Relaxed structures: P-3m1 BaMg2As2(0001) on P4/nmm TmOI(001)

7 cells of BaMg2As2(0001) on 8 of TmOI(001), with [1-100] along [100]; the film is strained by −0.4% and −1.5% in the plane and +0.6% along its normal. The learned potential PET-MAD placed the film on the substrate, for up to three pairs of terminations. DFT then relaxed up to 6 Å on each side of the interface, with the rest of the substrate held and the rest of the film rigid, and the same atoms of each slab alone.

The interface (42 As, 21 Ba, 32 I, 42 Mg, 32 O and 32 Tm atoms), relaxed in r2SCAN+rVV10:
201
Lattice="-7.7054 0 0 -3.8527 -15.4109 0 0 0 53.76" pbc="T T F"
I -9.633 -11.56 7.096
I -5.78 -11.56 7.096
I -5.78 -7.707 7.096
I -1.927 -7.707 7.096
I -5.78 -3.854 7.096
I -1.927 -3.854 7.096
I -5.78 -0.001 7.096
I -1.927 -0.001 7.096
Tm -7.705 -13.487 9.017
Tm -3.852 -13.487 9.017
Tm -7.705 -9.634 9.017
Tm -3.852 -9.634 9.017
Tm -7.705 -5.781 9.017
Tm -3.852 -5.781 9.017
Tm -7.705 -1.929 9.017
Tm -3.852 -1.929 9.017
O -9.631 -13.486 10.132
O -5.778 -13.486 10.132
O -7.704 -11.56 10.132
O -3.851 -11.56 10.132
O -9.631 -9.633 10.132
O -5.778 -9.633 10.132
O -7.704 -7.707 10.132
O -3.851 -7.707 10.132
O -5.778 -5.781 10.132
O -1.926 -5.781 10.132
O -7.704 -3.854 10.132
O -3.851 -3.854 10.132
O -5.778 -1.928 10.132
O -1.926 -1.928 10.132
O -7.704 -0.002 10.132
O -3.851 -0.002 10.132
Tm -9.632 -11.558 11.244
Tm -5.779 -11.558 11.244
Tm -5.779 -7.705 11.244
Tm -1.926 -7.705 11.244
Tm -5.779 -3.853 11.244
Tm -1.926 -3.853 11.244
Tm -5.779 0 11.244
Tm -1.926 0 11.244
I -7.705 -13.485 13.136
I -3.853 -13.485 13.136
I -7.705 -9.632 13.136
I -3.853 -9.632 13.136
I -7.705 -5.779 13.136
I -3.853 -5.779 13.136
I -7.705 -1.926 13.136
I -3.853 -1.926 13.136
I -9.632 -11.558 16.373
I -5.779 -11.558 16.373
I -5.779 -7.705 16.373
I -1.926 -7.705 16.373
I -5.779 -3.853 16.373
I -1.926 -3.853 16.373
I -5.779 0 16.373
I -1.926 0 16.373
Tm -7.708 -13.486 18.267
Tm -3.855 -13.482 18.272
Tm -7.709 -9.632 18.26
Tm -3.856 -9.63 18.273
Tm -7.71 -5.777 18.26
Tm -3.856 -5.779 18.273
Tm -7.708 -1.923 18.266
Tm -3.855 -1.927 18.272
O -7.708 -15.409 19.33
O -9.634 -13.484 19.328
O -5.782 -13.484 19.33
O -7.708 -11.557 19.317
O -3.857 -11.559 19.338
O -9.635 -9.631 19.322
O -5.783 -9.631 19.328
O -7.708 -7.705 19.311
O -3.858 -7.705 19.34
O -5.783 -5.778 19.328
O -1.929 -5.778 19.322
O -7.708 -3.852 19.317
O -3.857 -3.851 19.338
O -5.782 -1.925 19.33
O -1.929 -1.925 19.327
O -0.002 0 19.33
Tm -9.627 -11.556 20.384
Tm -5.792 -11.556 20.383
Tm -9.624 -7.705 20.382
Tm -5.797 -7.704 20.381
Tm -5.793 -3.853 20.383
Tm -1.921 -3.853 20.384
Tm -5.783 0.001 20.386
Tm -1.929 0.001 20.386
I -3.846 -13.525 22.286
I -7.704 -13.441 22.279
I -7.723 -9.614 22.265
I -3.857 -9.649 22.282
I -7.719 -5.795 22.264
I -3.853 -5.763 22.282
I -7.708 -1.968 22.279
I -3.85 -1.886 22.286
Mg -11.159 -14.308 25.486
Mg -7.303 -12.132 25.507
Mg -3.454 -9.913 25.477
Mg -7.302 -7.716 25.521
Mg -3.454 -5.519 25.477
Mg -7.303 -3.3 25.508
Mg -3.453 -1.124 25.486
As -6.012 -14.337 26.105
As -9.864 -12.108 26.09
As -6.012 -9.926 26.117
As -2.158 -7.716 26.082
As -6.012 -5.507 26.117
As -2.158 -3.324 26.089
As -6.012 -1.095 26.105
Ba -8.581 -14.318 28.295
Ba -4.723 -12.122 28.293
Ba -8.585 -9.917 28.298
Ba -4.721 -7.716 28.293
Ba -8.585 -5.514 28.298
Ba -4.723 -3.309 28.293
Ba -0.876 -1.113 28.295
As -11.143 -14.32 30.431
As -7.29 -12.119 30.431
As -3.438 -9.917 30.431
As -7.29 -7.716 30.431
As -3.438 -5.514 30.431
As -7.29 -3.313 30.431
As -3.438 -1.111 30.431
Mg -6.001 -14.321 31.233
Mg -9.854 -12.119 31.233
Mg -6.001 -9.918 31.233
Mg -2.148 -7.716 31.233
Mg -6.001 -5.514 31.233
Mg -2.148 -3.313 31.233
Mg -6.001 -1.111 31.233
Mg -11.148 -14.323 33.135
Mg -7.295 -12.121 33.135
Mg -3.442 -9.919 33.135
Mg -7.295 -7.718 33.135
Mg -3.442 -5.516 33.135
Mg -7.295 -3.315 33.135
Mg -3.442 -1.113 33.135
As -6.005 -14.322 33.937
As -9.858 -12.12 33.937
As -6.005 -9.918 33.937
As -2.153 -7.717 33.937
As -6.005 -5.515 33.937
As -2.153 -3.314 33.937
As -6.005 -1.112 33.937
Ba -8.574 -14.321 36.073
Ba -4.721 -12.12 36.073
Ba -8.574 -9.918 36.073
Ba -4.721 -7.717 36.073
Ba -8.574 -5.515 36.073
Ba -4.721 -3.314 36.073
Ba -0.869 -1.112 36.073
As -11.143 -14.32 38.208
As -7.29 -12.119 38.208
As -3.438 -9.917 38.208
As -7.29 -7.716 38.208
As -3.438 -5.514 38.208
As -7.29 -3.313 38.208
As -3.438 -1.111 38.208
Mg -6.001 -14.321 39.01
Mg -9.854 -12.119 39.01
Mg -6.001 -9.918 39.01
Mg -2.148 -7.716 39.01
Mg -6.001 -5.514 39.01
Mg -2.148 -3.313 39.01
Mg -6.001 -1.111 39.01
Mg -11.148 -14.323 40.912
Mg -7.295 -12.121 40.912
Mg -3.442 -9.919 40.912
Mg -7.295 -7.718 40.912
Mg -3.442 -5.516 40.912
Mg -7.295 -3.315 40.912
Mg -3.442 -1.113 40.912
As -6.005 -14.322 41.715
As -9.858 -12.12 41.715
As -6.005 -9.918 41.715
As -2.153 -7.717 41.715
As -6.005 -5.515 41.715
As -2.153 -3.314 41.715
As -6.005 -1.112 41.715
Ba -8.567 -14.32 43.837
Ba -4.714 -12.118 43.837
Ba -8.567 -9.916 43.837
Ba -4.714 -7.715 43.837
Ba -8.567 -5.513 43.837
Ba -4.714 -3.312 43.837
Ba -0.862 -1.11 43.837
As -11.14 -14.326 46.046
As -7.287 -12.125 46.046
As -3.434 -9.923 46.046
As -7.287 -7.722 46.046
As -3.434 -5.52 46.046
As -7.287 -3.318 46.046
As -3.434 -1.117 46.046
Mg -5.997 -14.324 46.64
Mg -9.85 -12.122 46.64
Mg -5.997 -9.921 46.64
Mg -2.145 -7.719 46.64
Mg -5.997 -5.518 46.64
Mg -2.145 -3.316 46.64
Mg -5.997 -1.114 46.64

The strained slab of P-3m1 BaMg2As2(0001) alone (42 As, 21 Ba and 42 Mg atoms), relaxed in r2SCAN+rVV10:
105
Lattice="-7.7054 0 0 -3.8527 -15.4109 0 0 0 34.56" pbc="T T F"
Mg -11.173 -14.32 6.712
Mg -7.319 -12.119 6.713
Mg -3.467 -9.917 6.714
Mg -7.319 -7.716 6.714
Mg -3.466 -5.514 6.712
Mg -7.319 -3.312 6.713
Mg -3.467 -1.111 6.711
As -6.028 -14.321 7.315
As -9.88 -12.121 7.313
As -6.028 -9.918 7.318
As -2.175 -7.716 7.315
As -6.028 -5.514 7.314
As -2.175 -3.312 7.313
As -6.028 -1.111 7.314
Ba -8.593 -14.319 9.518
Ba -4.739 -12.117 9.52
Ba -8.591 -9.915 9.516
Ba -4.74 -7.714 9.519
Ba -8.593 -5.512 9.519
Ba -4.74 -3.31 9.517
Ba -0.888 -1.11 9.518
As -11.154 -14.32 11.64
As -7.301 -12.118 11.64
As -3.448 -9.917 11.64
As -7.301 -7.715 11.64
As -3.448 -5.513 11.64
As -7.301 -3.312 11.64
As -3.448 -1.11 11.64
Mg -6.012 -14.32 12.442
Mg -9.865 -12.118 12.442
Mg -6.012 -9.917 12.442
Mg -2.159 -7.715 12.442
Mg -6.012 -5.514 12.442
Mg -2.159 -3.312 12.442
Mg -6.012 -1.111 12.442
Mg -11.159 -14.322 14.344
Mg -7.306 -12.12 14.344
Mg -3.453 -9.919 14.344
Mg -7.306 -7.717 14.344
Mg -3.453 -5.516 14.344
Mg -7.306 -3.314 14.344
Mg -3.453 -1.113 14.344
As -6.016 -14.321 15.147
As -9.869 -12.12 15.147
As -6.016 -9.918 15.147
As -2.163 -7.716 15.147
As -6.016 -5.515 15.147
As -2.163 -3.313 15.147
As -6.016 -1.112 15.147
Ba -8.585 -14.321 17.283
Ba -4.732 -12.119 17.283
Ba -8.585 -9.918 17.283
Ba -4.732 -7.716 17.283
Ba -8.585 -5.515 17.283
Ba -4.732 -3.313 17.283
Ba -0.879 -1.111 17.283
As -11.154 -14.32 19.418
As -7.301 -12.118 19.418
As -3.448 -9.917 19.418
As -7.301 -7.715 19.418
As -3.448 -5.513 19.418
As -7.301 -3.312 19.418
As -3.448 -1.11 19.418
Mg -6.012 -14.32 20.219
Mg -9.865 -12.118 20.219
Mg -6.012 -9.917 20.219
Mg -2.159 -7.715 20.219
Mg -6.012 -5.514 20.219
Mg -2.159 -3.312 20.219
Mg -6.012 -1.111 20.219
Mg -11.159 -14.322 22.121
Mg -7.306 -12.12 22.121
Mg -3.453 -9.919 22.121
Mg -7.306 -7.717 22.121
Mg -3.453 -5.516 22.121
Mg -7.306 -3.314 22.121
Mg -3.453 -1.113 22.121
As -6.016 -14.321 22.924
As -9.869 -12.12 22.924
As -6.016 -9.918 22.924
As -2.163 -7.716 22.924
As -6.016 -5.515 22.924
As -2.163 -3.313 22.924
As -6.016 -1.112 22.924
Ba -8.578 -14.319 25.046
Ba -4.725 -12.117 25.046
Ba -8.578 -9.916 25.046
Ba -4.725 -7.714 25.046
Ba -8.578 -5.513 25.046
Ba -4.725 -3.311 25.046
Ba -0.872 -1.11 25.046
As -11.15 -14.325 27.255
As -7.298 -12.124 27.255
As -3.445 -9.922 27.255
As -7.298 -7.721 27.255
As -3.445 -5.519 27.255
As -7.298 -3.318 27.255
As -3.445 -1.116 27.255
Mg -6.008 -14.323 27.849
Mg -9.861 -12.122 27.849
Mg -6.008 -9.92 27.849
Mg -2.155 -7.718 27.849
Mg -6.008 -5.517 27.849
Mg -2.155 -3.315 27.849
Mg -6.008 -1.114 27.849
